Relaxed structures: 6H SiC(10-10) on P21/c Ba2Bi2O5(100)

2 cells of SiC(10-10) on 2 of Ba2Bi2O5(100), with [1-210] along [001]; the film is strained by +0.0% and −1.3% in the plane and +0.4% along its normal. The learned potential PET-MAD placed the film on the substrate, for up to three pairs of terminations. DFT then relaxed up to 6 Å on each side of the interface, with the rest of the substrate held and the rest of the film rigid, and the same atoms of each slab alone.

The interface (24 Ba, 24 Bi, 84 C, 60 O and 84 Si atoms), relaxed in r2SCAN+rVV10:
276
Lattice="6.07 0 0 0 15.0854 0 0 0 53.76" pbc="T T F"
O 1.804 7.068 6.597
O 1.804 14.611 6.597
Bi 3.827 6.725 7.001
Bi 3.827 14.268 7.001
Bi 0.98 4.936 7.151
Bi 0.98 12.479 7.151
O 2.829 5.273 8.265
O 2.829 12.815 8.265
O 3.885 0.668 8.419
O 0.858 3.203 8.432
O 3.885 8.211 8.419
O 0.858 10.746 8.432
O 5.747 5.824 8.515
O 5.747 13.366 8.515
Ba 1.096 0.698 8.789
Ba 1.096 8.241 8.789
Ba 4.251 3.17 8.924
Ba 4.251 10.713 8.924
Ba 4.249 6.971 10.74
Ba 4.249 14.513 10.74
Ba 1.201 4.37 10.775
Ba 1.201 11.913 10.775
O 1.421 6.91 11.145
O 1.421 14.453 11.145
O 5.733 1.786 11.155
O 2.713 2.034 11.193
O 4.399 4.449 11.199
O 5.733 9.328 11.155
O 2.713 9.577 11.193
O 4.399 11.992 11.199
Bi 1.514 0.923 12.507
Bi 4.549 2.849 12.507
Bi 1.514 8.466 12.507
Bi 4.549 10.391 12.507
O 3.368 0 13.424
O 0.333 3.771 13.424
O 3.368 7.543 13.424
O 0.333 11.314 13.424
Bi 2.187 4.694 14.341
Bi 5.221 6.62 14.341
Bi 2.187 12.237 14.341
Bi 5.221 14.163 14.341
O 5.338 0.665 15.663
O 2.303 3.107 15.663
O 4.019 5.541 15.682
O 0.984 5.773 15.682
O 5.338 8.207 15.663
O 2.303 10.649 15.663
O 4.019 13.084 15.682
O 0.984 13.316 15.682
Ba 2.496 0.582 16.069
Ba 5.531 3.19 16.069
Ba 2.496 8.124 16.069
Ba 5.531 10.732 16.069
Ba 2.555 4.353 17.994
Ba 5.59 6.961 17.994
Ba 2.555 11.896 17.994
Ba 5.59 14.504 17.994
O 1.033 1.77 18.38
O 4.068 2.001 18.38
O 5.784 4.436 18.399
O 2.748 6.878 18.399
O 1.033 9.313 18.38
O 4.068 9.544 18.38
O 5.784 11.979 18.399
O 2.748 14.421 18.399
Bi 2.865 0.923 19.721
Bi 5.9 2.849 19.721
Bi 2.865 8.466 19.721
Bi 5.9 10.391 19.721
O 4.719 0 20.638
O 1.684 3.771 20.638
O 4.719 7.543 20.638
O 1.684 11.314 20.638
Bi 3.538 4.694 21.555
Bi 0.503 6.62 21.555
Bi 3.538 12.237 21.555
Bi 0.503 14.163 21.555
O 3.773 10.665 22.834
O 0.644 0.674 22.876
O 5.389 5.532 22.874
O 2.285 5.758 22.878
O 0.6 8.195 22.87
O 5.369 13.13 22.909
O 2.328 13.275 22.928
O 3.655 3.173 22.956
Ba 3.776 8.111 23.053
Ba 0.781 10.721 23.248
Ba 3.796 0.616 23.296
Ba 0.809 3.208 23.395
O 2.373 9.34 25.144
Ba 0.77 6.824 25.164
Ba 3.818 11.979 25.188
Ba 0.744 14.541 25.181
O 4.124 6.911 25.33
O 2.363 1.615 25.531
Ba 3.799 4.322 25.545
O 5.402 9.646 25.527
O 1.051 12.014 25.638
O 4.197 14.392 25.644
O 5.218 1.997 25.829
O 0.891 4.348 25.846
Bi 3.815 8.591 26.44
Bi 3.782 0.927 26.93
Bi 0.954 10.401 26.885
Bi 0.856 2.805 27.278
O 3.104 11.182 27.863
O 3.077 3.395 28.013
C 1.655 6.389 28.657
C 4.694 6.362 28.69
Si 1.628 8.126 28.832
Si 4.67 8.062 29.013
C 0.155 3.804 29.432
C 3.151 3.801 29.418
Si 0.144 5.643 29.395
Si 3.164 5.691 29.434
Si 3.148 10.786 29.432
Si 0.091 10.789 29.505
C 0.119 8.916 29.571
C 3.142 8.909 29.58
Si 1.632 3.137 30.343
Si 4.71 3.119 30.257
C 1.642 1.277 30.426
C 4.683 1.259 30.422
C 1.639 11.418 30.364
C 4.641 11.437 30.36
Si 1.641 13.251 30.594
Si 4.667 13.271 30.596
Si 0.13 0.711 31.238
Si 3.158 0.725 31.241
C 0.139 6.307 31.271
C 3.156 6.304 31.282
Si 0.129 8.166 31.35
Si 3.143 8.175 31.342
C 0.125 13.894 31.336
C 3.149 13.907 31.336
C 4.676 3.785 32.117
Si 4.683 5.661 32.142
C 1.647 3.792 32.157
Si 1.644 5.664 32.161
C 1.636 8.859 32.2
C 4.671 8.853 32.188
Si 1.637 10.733 32.183
Si 4.665 10.73 32.183
Si 0.119 3.173 33.043
Si 3.168 3.175 33.044
C 0.125 1.287 33.079
C 3.159 1.29 33.082
C 0.117 11.361 33.066
C 3.152 11.363 33.073
Si 0.121 13.236 33.131
Si 3.155 13.238 33.13
C 1.643 6.314 33.949
C 4.679 6.311 33.94
Si 1.641 0.684 33.966
Si 4.676 0.687 33.965
Si 1.64 8.191 33.972
Si 4.676 8.191 33.965
C 1.639 13.862 33.989
C 4.673 13.865 33.987
C 0.123 3.803 34.85
C 3.158 3.803 34.85
Si 0.125 5.685 34.845
Si 3.16 5.685 34.845
C 0.123 8.834 34.851
C 3.158 8.834 34.851
Si 0.123 10.717 34.854
Si 3.158 10.717 34.854
Si 1.641 3.174 35.747
Si 4.676 3.174 35.747
C 1.639 1.291 35.75
C 4.674 1.291 35.75
C 1.64 11.346 35.752
C 4.675 11.346 35.752
Si 1.639 13.228 35.756
Si 4.674 13.228 35.756
Si 0.122 0.658 36.648
Si 3.157 0.658 36.648
C 0.125 6.312 36.619
C 3.16 6.312 36.619
Si 0.124 8.201 36.625
Si 3.159 8.201 36.625
C 0.121 13.854 36.655
C 3.156 13.854 36.655
C 1.641 3.803 37.521
C 4.676 3.803 37.521
Si 1.643 5.685 37.517
Si 4.678 5.685 37.517
C 1.641 8.834 37.523
C 4.676 8.834 37.523
Si 1.64 10.717 37.526
Si 4.675 10.717 37.526
C 0.121 1.291 38.422
C 3.156 1.291 38.422
Si 0.123 3.174 38.419
Si 3.158 3.174 38.419
C 0.122 11.346 38.424
C 3.157 11.346 38.424
Si 0.122 13.228 38.428
Si 3.157 13.228 38.428
Si 1.639 0.658 39.32
Si 4.674 0.658 39.32
C 1.642 6.312 39.291
C 4.677 6.312 39.291
Si 1.642 8.201 39.297
Si 4.677 8.201 39.297
C 1.639 13.854 39.326
C 4.674 13.854 39.326
C 0.123 3.803 40.193
C 3.158 3.803 40.193
Si 0.125 5.685 40.189
Si 3.16 5.685 40.189
C 0.123 8.834 40.195
C 3.158 8.834 40.195
Si 0.123 10.717 40.198
Si 3.158 10.717 40.198
C 1.639 1.291 41.094
C 4.674 1.291 41.094
Si 1.641 3.174 41.091
Si 4.676 3.174 41.091
C 1.64 11.346 41.096
C 4.675 11.346 41.096
Si 1.639 13.228 41.1
Si 4.674 13.228 41.1
Si 0.122 0.642 41.987
Si 3.157 0.642 41.987
C 0.123 6.32 41.954
C 3.158 6.32 41.954
Si 0.123 8.227 41.969
Si 3.158 8.227 41.969
C 0.121 13.858 41.999
C 3.156 13.858 41.999
Si 1.64 5.7 42.816
Si 4.675 5.7 42.816
C 1.64 8.827 42.839
C 4.675 8.827 42.839
C 1.639 3.819 42.867
C 4.674 3.819 42.867
Si 1.64 10.716 42.891
Si 4.675 10.716 42.891
Si 0.122 3.184 43.742
Si 3.157 3.184 43.742
C 0.122 1.317 43.789
C 3.157 1.317 43.789
C 0.122 11.343 43.762
C 3.157 11.343 43.762
Si 0.122 13.21 43.794
Si 3.157 13.21 43.794
Si 1.64 0.627 44.639
Si 4.675 0.627 44.639
C 1.64 6.33 44.6
C 4.675 6.33 44.6
Si 1.64 8.244 44.681
Si 4.675 8.244 44.681
C 1.639 13.867 44.664
C 4.674 13.867 44.664
Si 0.122 5.722 45.399
Si 3.157 5.722 45.399
C 0.121 8.835 45.421
C 3.156 8.835 45.421
C 0.121 3.862 45.544
C 3.156 3.862 45.544
Si 0.119 10.634 45.678
Si 3.154 10.634 45.678
C 1.636 11.395 46.306
C 4.671 11.395 46.306
Si 1.639 3.246 46.41
Si 4.674 3.246 46.41
C 1.639 1.402 46.523
C 4.674 1.402 46.523
Si 1.639 13.184 46.551
Si 4.674 13.184 46.551
Si 0.121 0.549 47.118
Si 3.156 0.549 47.118
C 0.121 13.93 47.203
C 3.156 13.93 47.203

The strained slab of 6H SiC(10-10) alone (84 C and 84 Si atoms), relaxed in r2SCAN+rVV10:
168
Lattice="6.07 0 0 0 15.0854 0 0 0 32" pbc="T T F"
C 1.627 6.355 6.77
C 4.662 6.355 6.77
Si 1.627 8.062 6.816
Si 4.661 8.062 6.816
Si 0.109 5.588 7.43
Si 3.144 5.588 7.43
C 0.109 8.903 7.435
C 3.144 8.903 7.435
C 0.109 3.786 7.609
C 3.144 3.786 7.609
Si 0.108 10.718 7.7
Si 3.143 10.718 7.7
Si 1.626 3.057 8.277
Si 4.661 3.057 8.277
C 1.626 11.471 8.35
C 4.661 11.471 8.35
C 1.626 1.201 8.515
C 4.661 1.201 8.515
Si 1.625 13.396 8.525
Si 4.66 13.396 8.525
Si 0.108 0.653 9.322
Si 3.143 0.653 9.322
C 0.109 6.267 9.303
C 3.144 6.267 9.303
Si 0.109 8.117 9.31
Si 3.144 8.118 9.31
C 0.108 13.862 9.417
C 3.143 13.862 9.417
C 1.626 3.737 10.182
C 4.661 3.737 10.182
Si 1.627 5.612 10.175
Si 4.662 5.612 10.175
C 1.626 8.826 10.156
C 4.661 8.826 10.156
Si 1.626 10.702 10.211
Si 4.661 10.702 10.211
C 0.108 1.254 11.133
C 3.143 1.254 11.133
Si 0.108 3.136 11.076
Si 3.143 3.136 11.076
C 0.108 11.33 11.094
C 3.143 11.33 11.094
Si 0.108 13.21 11.163
Si 3.143 13.21 11.163
Si 1.625 0.643 12.006
Si 4.66 0.643 12.006
C 1.628 6.277 11.967
C 4.663 6.277 11.967
Si 1.627 8.155 11.975
Si 4.662 8.155 11.975
C 1.625 13.828 12.031
C 4.66 13.828 12.031
C 0.109 3.766 12.877
C 3.144 3.766 12.877
Si 0.111 5.649 12.873
Si 3.146 5.649 12.873
C 0.109 8.798 12.879
C 3.144 8.798 12.879
Si 0.108 10.681 12.882
Si 3.143 10.681 12.882
C 1.625 1.254 13.778
C 4.66 1.254 13.778
Si 1.627 3.138 13.775
Si 4.662 3.138 13.775
C 1.625 11.309 13.78
C 4.66 11.309 13.78
Si 1.625 13.192 13.784
Si 4.66 13.192 13.784
C 0.111 6.276 14.646
C 3.145 6.276 14.646
Si 0.107 0.621 14.676
Si 3.142 0.621 14.676
Si 0.11 8.165 14.652
Si 3.145 8.165 14.652
C 0.107 13.818 14.682
C 3.142 13.818 14.682
C 1.626 3.766 15.549
C 4.661 3.766 15.549
Si 1.628 5.649 15.544
Si 4.663 5.649 15.544
C 1.627 8.798 15.551
C 4.662 8.798 15.551
Si 1.626 10.681 15.554
Si 4.661 10.681 15.554
C 0.107 1.254 16.45
C 3.142 1.254 16.45
Si 0.109 3.138 16.447
Si 3.144 3.138 16.447
C 0.108 11.309 16.451
C 3.143 11.309 16.451
Si 0.107 13.192 16.456
Si 3.142 13.192 16.456
Si 1.625 0.621 17.347
Si 4.66 0.621 17.347
C 1.628 6.276 17.318
C 4.663 6.276 17.318
Si 1.627 8.165 17.324
Si 4.662 8.165 17.324
C 1.624 13.818 17.354
C 4.659 13.818 17.354
C 0.109 3.766 18.221
C 3.144 3.766 18.221
Si 0.111 5.649 18.216
Si 3.146 5.649 18.216
C 0.109 8.798 18.223
C 3.144 8.798 18.223
Si 0.108 10.681 18.225
Si 3.143 10.681 18.225
C 1.625 1.254 19.121
C 4.66 1.254 19.121
Si 1.627 3.138 19.119
Si 4.662 3.138 19.119
C 1.625 11.309 19.123
C 4.66 11.309 19.123
Si 1.625 13.192 19.128
Si 4.66 13.192 19.128
Si 0.107 0.606 20.015
Si 3.142 0.606 20.015
C 0.108 6.284 19.982
C 3.143 6.284 19.982
Si 0.109 8.191 19.997
Si 3.144 8.191 19.997
C 0.107 13.821 20.026
C 3.142 13.821 20.026
Si 1.626 5.664 20.844
Si 4.661 5.664 20.844
C 1.625 3.783 20.895
C 4.66 3.783 20.895
C 1.625 8.791 20.867
C 4.66 8.791 20.867
Si 1.626 10.679 20.918
Si 4.661 10.679 20.918
C 0.108 1.281 21.816
C 3.143 1.281 21.816
Si 0.107 3.147 21.77
Si 3.142 3.147 21.77
C 0.108 11.307 21.789
C 3.143 11.307 21.789
Si 0.107 13.173 21.822
Si 3.143 13.173 21.822
C 1.625 6.293 22.628
C 4.66 6.293 22.628
Si 1.626 0.591 22.666
Si 4.661 0.591 22.666
Si 1.625 8.207 22.708
Si 4.66 8.207 22.708
C 1.624 13.831 22.691
C 4.659 13.831 22.691
Si 0.107 5.686 23.427
Si 3.143 5.686 23.427
C 0.107 8.799 23.448
C 3.142 8.799 23.448
C 0.107 3.826 23.571
C 3.142 3.826 23.571
Si 0.105 10.598 23.705
Si 3.14 10.598 23.705
C 1.622 11.359 24.333
C 4.657 11.359 24.333
Si 1.624 3.21 24.438
Si 4.659 3.21 24.438
C 1.624 1.366 24.55
C 4.659 1.366 24.55
Si 1.624 13.148 24.579
Si 4.659 13.148 24.579
Si 0.107 0.513 25.146
Si 3.142 0.513 25.146
C 0.107 13.894 25.231
C 3.142 13.894 25.231

The interface (24 Ba, 24 Bi, 84 C, 60 O and 84 Si atoms), relaxed in r2SCAN+rVV10:
276
Lattice="6.07 0 0 0 15.0854 0 0 0 53.76" pbc="T T F"
O 1.804 7.068 6.851
O 1.804 14.611 6.851
Bi 3.827 6.725 7.255
Bi 3.827 14.268 7.255
Bi 0.98 4.936 7.406
Bi 0.98 12.479 7.406
O 2.829 5.273 8.52
O 2.829 12.815 8.52
O 3.885 0.668 8.673
O 0.858 3.203 8.686
O 3.885 8.211 8.673
O 0.858 10.746 8.686
O 5.747 5.824 8.769
O 5.747 13.366 8.769
Ba 1.096 0.698 9.043
Ba 1.096 8.241 9.043
Ba 4.251 3.17 9.178
Ba 4.251 10.713 9.178
Ba 1.201 4.37 11.029
Ba 4.249 6.971 10.994
Ba 1.201 11.913 11.029
Ba 4.249 14.513 10.994
O 5.733 1.786 11.409
O 2.713 2.034 11.447
O 1.421 6.91 11.399
O 5.733 9.328 11.409
O 2.713 9.577 11.447
O 1.421 14.453 11.399
O 4.399 4.449 11.454
O 4.399 11.992 11.454
Bi 1.514 0.923 12.761
Bi 4.549 2.849 12.761
Bi 1.514 8.466 12.761
Bi 4.549 10.391 12.761
O 3.368 0 13.678
O 0.333 3.771 13.678
O 3.368 7.543 13.678
O 0.333 11.314 13.678
Bi 2.187 4.694 14.595
Bi 5.221 6.62 14.595
Bi 2.187 12.237 14.595
Bi 5.221 14.163 14.595
O 5.338 0.665 15.918
O 2.303 3.107 15.918
O 4.019 5.541 15.936
O 0.984 5.773 15.936
O 5.338 8.207 15.918
O 2.303 10.649 15.918
O 4.019 13.084 15.936
O 0.984 13.316 15.936
Ba 2.496 0.582 16.323
Ba 5.531 3.19 16.323
Ba 2.496 8.124 16.323
Ba 5.531 10.732 16.323
Ba 2.555 4.353 18.248
Ba 5.59 6.961 18.248
Ba 2.555 11.896 18.248
Ba 5.59 14.504 18.248
O 1.033 1.77 18.634
O 4.068 2.001 18.634
O 1.033 9.313 18.634
O 4.068 9.544 18.634
O 5.784 4.436 18.653
O 2.748 6.878 18.653
O 5.784 11.979 18.653
O 2.748 14.421 18.653
Bi 2.865 0.923 19.975
Bi 5.9 2.849 19.975
Bi 2.865 8.466 19.975
Bi 5.9 10.391 19.975
O 4.719 0 20.892
O 1.684 3.771 20.892
O 4.719 7.543 20.892
O 1.684 11.314 20.892
Bi 3.538 4.694 21.809
Bi 0.503 6.62 21.809
Bi 3.538 12.237 21.809
Bi 0.503 14.163 21.809
O 0.639 0.656 23.146
O 5.388 5.516 23.137
O 2.308 5.769 23.113
O 3.701 10.643 23.105
O 5.333 13.092 23.072
O 3.646 3.131 23.188
O 0.606 8.151 23.181
O 2.315 13.263 23.18
Ba 0.756 10.695 23.378
Ba 3.829 0.54 23.496
Ba 0.829 3.196 23.505
Ba 3.821 8.109 23.562
Ba 0.799 6.853 25.462
Ba 3.787 11.918 25.512
Ba 0.843 14.388 25.5
O 0.349 11.892 25.584
Ba 3.906 4.165 25.695
O 4.28 14.462 25.73
O 3.943 6.648 25.848
O 2.346 9.217 25.768
O 1.082 4.31 25.933
O 5.21 9.244 25.893
O 2.404 1.688 26.01
O 5.481 1.884 26.149
Bi 0.754 10.395 26.961
Bi 3.805 8.177 27.193
Bi 3.969 0.779 27.272
Bi 1.025 2.751 27.284
O 2.231 13.068 27.465
O 3.69 3.063 28.262
Si 2.206 13.502 29.001
C 5.357 10.394 29.138
C 0.074 0.211 29.221
Si 1.965 8.557 29.236
Si 5.626 8.558 29.202
C 2.286 10.351 29.189
C 1.516 0.184 29.251
Si 5.444 13.596 29.369
Si 3.772 3.6 29.814
Si 3.82 11.015 29.922
C 3.8 12.992 29.904
C 3.796 5.405 29.97
Si 0.783 10.979 30.045
C 0.762 5.395 30.053
C 0.828 12.803 30.076
Si 0.753 3.673 30.23
Si 2.201 1.008 30.836
Si 5.385 1.016 30.846
C 2.294 2.868 30.8
C 5.273 2.868 30.777
Si 2.315 5.997 30.798
Si 5.28 6.005 30.791
C 2.294 7.87 30.913
C 5.319 7.885 30.902
C 3.795 0.367 31.648
Si 3.803 13.576 31.748
Si 0.768 8.505 31.822
Si 3.807 8.548 31.756
C 0.771 10.381 31.824
C 3.812 10.442 31.752
Si 0.785 13.57 31.821
C 0.761 0.371 31.85
Si 2.291 3.528 32.623
Si 5.297 3.532 32.619
C 2.286 5.399 32.639
C 5.313 5.404 32.635
Si 2.299 11.035 32.668
Si 5.317 11.042 32.672
C 2.306 12.933 32.67
C 5.315 12.94 32.662
Si 3.8 0.99 33.508
C 0.759 2.882 33.518
C 3.797 2.864 33.519
Si 0.766 6 33.526
Si 3.8 6.021 33.524
C 3.803 7.916 33.534
Si 0.764 1.008 33.578
C 0.767 7.884 33.568
C 2.284 0.36 34.442
C 5.319 0.36 34.442
Si 2.285 8.531 34.437
Si 5.32 8.531 34.437
C 2.283 10.415 34.44
C 5.318 10.415 34.44
Si 2.283 13.563 34.446
Si 5.318 13.563 34.446
Si 0.768 3.505 35.314
Si 3.803 3.505 35.314
C 0.769 5.394 35.308
C 3.804 5.394 35.308
Si 0.766 11.048 35.338
Si 3.801 11.048 35.338
C 0.765 12.937 35.344
C 3.8 12.937 35.344
Si 2.284 0.989 36.216
Si 5.319 0.989 36.216
C 2.285 2.872 36.213
C 5.32 2.872 36.213
Si 2.286 6.02 36.207
Si 5.321 6.02 36.207
C 2.285 7.903 36.211
C 5.32 7.903 36.211
C 0.766 0.36 37.114
C 3.801 0.36 37.114
Si 0.767 8.531 37.109
Si 3.802 8.531 37.109
C 0.765 10.415 37.112
C 3.8 10.415 37.112
Si 0.766 13.563 37.118
Si 3.801 13.563 37.118
Si 2.286 3.505 37.986
Si 5.321 3.505 37.986
C 2.286 5.394 37.98
C 5.321 5.394 37.98
Si 2.283 11.048 38.01
Si 5.318 11.048 38.01
C 2.283 12.937 38.016
C 5.317 12.937 38.016
Si 0.767 0.989 38.887
Si 3.802 0.989 38.887
C 0.767 2.872 38.885
C 3.802 2.872 38.885
Si 0.769 6.02 38.878
Si 3.804 6.02 38.878
C 0.767 7.903 38.883
C 3.802 7.903 38.883
C 2.284 0.36 39.785
C 5.319 0.36 39.785
Si 2.285 8.531 39.781
Si 5.32 8.531 39.781
C 2.283 10.415 39.783
C 5.318 10.415 39.783
Si 2.283 13.563 39.789
Si 5.318 13.563 39.789
Si 0.768 3.505 40.658
Si 3.803 3.505 40.658
C 0.769 5.394 40.652
C 3.804 5.394 40.652
Si 0.766 11.048 40.681
Si 3.801 11.048 40.681
C 0.765 12.937 40.688
C 3.8 12.937 40.688
Si 2.284 0.989 41.559
Si 5.319 0.989 41.559
C 2.285 2.872 41.556
C 5.32 2.872 41.556
Si 2.286 6.02 41.55
Si 5.321 6.02 41.55
C 2.285 7.903 41.555
C 5.32 7.903 41.555
C 0.766 0.364 42.452
C 3.801 0.364 42.452
Si 0.767 8.526 42.454
Si 3.802 8.526 42.454
C 0.766 10.406 42.46
C 3.801 10.406 42.46
Si 0.765 13.568 42.463
Si 3.8 13.568 42.463
Si 2.285 3.487 43.338
Si 5.32 3.487 43.338
C 2.285 5.386 43.331
C 5.32 5.386 43.331
Si 2.284 11.078 43.32
Si 5.319 11.078 43.32
C 2.282 12.943 43.337
C 5.317 12.943 43.337
Si 0.765 0.992 44.233
Si 3.8 0.992 44.233
C 0.767 2.87 44.22
C 3.802 2.87 44.22
Si 0.768 6.027 44.199
Si 3.803 6.027 44.199
C 0.766 7.901 44.224
C 3.801 7.901 44.224
C 2.282 0.337 45.107
C 5.317 0.337 45.107
C 2.284 10.37 45.146
C 5.319 10.37 45.146
Si 2.283 8.497 45.173
Si 5.318 8.497 45.173
Si 2.282 13.562 45.185
Si 5.317 13.562 45.185
Si 0.767 11.179 45.759
Si 3.802 11.179 45.759
C 0.765 12.89 45.901
C 3.8 12.89 45.901
C 0.767 5.338 46.036
C 3.802 5.338 46.036
Si 0.767 3.44 46.076
Si 3.802 3.44 46.076
Si 2.285 6.167 46.636
Si 5.32 6.167 46.636
C 2.284 2.783 46.772
C 5.319 2.783 46.772
Si 2.276 1.001 46.91
Si 5.311 1.001 46.91
C 2.283 7.888 46.883
C 5.318 7.888 46.883

The strained slab of 6H SiC(10-10) alone (84 C and 84 Si atoms), relaxed in r2SCAN+rVV10:
168
Lattice="6.07 0 0 0 15.0854 0 0 0 32" pbc="T T F"
C 2.274 10.317 7.099
C 5.331 10.317 7.1
C 0.022 0.205 7.23
C 1.514 0.206 7.229
Si 2.654 8.617 7.229
Si 4.953 8.616 7.228
Si 2.184 13.634 7.329
Si 5.422 13.634 7.329
Si 3.802 11.02 7.796
Si 0.768 10.869 7.933
C 3.803 12.965 7.875
C 0.769 5.326 8.023
C 3.804 5.319 8.029
C 0.768 12.707 7.967
Si 0.769 3.613 8.176
Si 3.804 3.604 8.18
Si 2.209 0.931 8.805
Si 5.397 0.931 8.805
C 2.283 2.801 8.799
C 5.325 2.801 8.799
Si 2.285 5.963 8.782
Si 5.323 5.963 8.782
C 2.263 7.828 8.852
C 5.344 7.827 8.852
C 3.803 0.333 9.636
Si 0.768 8.493 9.746
Si 3.804 8.527 9.745
C 3.803 10.422 9.695
Si 3.803 13.543 9.734
C 0.768 0.343 9.836
C 0.768 10.356 9.758
Si 0.768 13.541 9.768
Si 2.286 3.505 10.637
Si 5.322 3.505 10.637
C 2.287 5.374 10.619
C 5.322 5.373 10.619
Si 2.289 11.008 10.625
Si 5.316 11.007 10.625
C 2.291 12.904 10.634
C 5.314 12.904 10.634
Si 3.803 0.954 11.48
C 0.769 2.846 11.507
C 3.804 2.836 11.496
Si 0.769 5.991 11.509
Si 3.804 5.992 11.503
C 0.769 7.87 11.517
C 3.804 7.882 11.508
Si 0.768 0.965 11.552
C 2.285 0.336 12.414
C 5.32 0.336 12.414
Si 2.287 8.507 12.409
Si 5.322 8.507 12.409
C 2.285 10.391 12.412
C 5.32 10.391 12.412
Si 2.285 13.539 12.418
Si 5.32 13.539 12.418
Si 0.77 3.481 13.287
Si 3.805 3.481 13.287
C 0.77 5.37 13.281
C 3.805 5.37 13.281
Si 0.767 11.024 13.31
Si 3.802 11.024 13.31
C 0.767 12.913 13.317
C 3.802 12.913 13.317
Si 2.286 0.965 14.188
Si 5.321 0.965 14.188
C 2.287 2.848 14.185
C 5.322 2.848 14.185
Si 2.288 5.996 14.179
Si 5.323 5.996 14.179
C 2.287 7.879 14.184
C 5.321 7.879 14.184
C 0.768 0.336 15.086
C 3.803 0.336 15.086
Si 0.769 8.507 15.081
Si 3.804 8.507 15.081
C 0.767 10.391 15.084
C 3.802 10.391 15.084
Si 0.767 13.539 15.09
Si 3.803 13.539 15.09
Si 2.288 3.481 15.959
Si 5.322 3.481 15.959
C 2.288 5.37 15.953
C 5.323 5.37 15.953
Si 2.285 11.024 15.982
Si 5.32 11.024 15.982
C 2.284 12.913 15.988
C 5.319 12.913 15.988
Si 0.769 0.965 16.86
Si 3.804 0.965 16.86
C 0.769 2.848 16.857
C 3.804 2.848 16.857
Si 0.771 5.996 16.851
Si 3.806 5.996 16.851
C 0.769 7.879 16.855
C 3.804 7.879 16.855
C 2.285 0.336 17.758
C 5.32 0.336 17.758
Si 2.287 8.507 17.753
Si 5.322 8.507 17.753
C 2.285 10.391 17.756
C 5.32 10.391 17.756
Si 2.285 13.539 17.762
Si 5.32 13.539 17.762
Si 0.77 3.481 18.63
Si 3.805 3.481 18.63
C 0.77 5.37 18.624
C 3.805 5.37 18.624
Si 0.767 11.024 18.654
Si 3.802 11.024 18.654
C 0.767 12.913 18.66
C 3.802 12.913 18.66
Si 2.286 0.965 19.532
Si 5.321 0.965 19.532
C 2.287 2.848 19.529
C 5.322 2.848 19.529
Si 2.288 5.996 19.522
Si 5.323 5.996 19.522
C 2.287 7.879 19.527
C 5.321 7.879 19.527
C 0.768 0.34 20.424
C 3.803 0.34 20.424
Si 0.769 8.502 20.427
Si 3.804 8.502 20.427
C 0.768 10.382 20.432
C 3.803 10.382 20.432
Si 0.767 13.544 20.435
Si 3.802 13.544 20.435
Si 2.287 3.463 21.31
Si 5.322 3.463 21.31
C 2.286 5.362 21.303
C 5.321 5.362 21.303
Si 2.286 11.053 21.292
Si 5.321 11.053 21.292
C 2.284 12.919 21.309
C 5.319 12.919 21.309
Si 0.767 0.968 22.206
Si 3.802 0.968 22.206
C 0.769 2.846 22.192
C 3.804 2.846 22.192
Si 0.769 6.003 22.171
Si 3.804 6.003 22.171
C 0.768 7.877 22.197
C 3.803 7.877 22.197
C 2.284 0.313 23.08
C 5.319 0.313 23.08
Si 2.285 8.473 23.145
Si 5.32 8.473 23.145
C 2.286 10.346 23.119
C 5.321 10.346 23.119
Si 2.284 13.538 23.157
Si 5.319 13.538 23.157
Si 0.769 11.155 23.732
Si 3.804 11.155 23.732
C 0.766 12.866 23.873
C 3.801 12.866 23.873
Si 0.769 3.416 24.049
Si 3.804 3.416 24.049
C 0.769 5.314 24.009
C 3.804 5.314 24.009
Si 2.287 6.143 24.608
Si 5.322 6.143 24.608
C 2.286 2.759 24.744
C 5.321 2.759 24.744
Si 2.277 0.977 24.883
Si 5.312 0.977 24.883
C 2.284 7.864 24.855
C 5.319 7.864 24.855
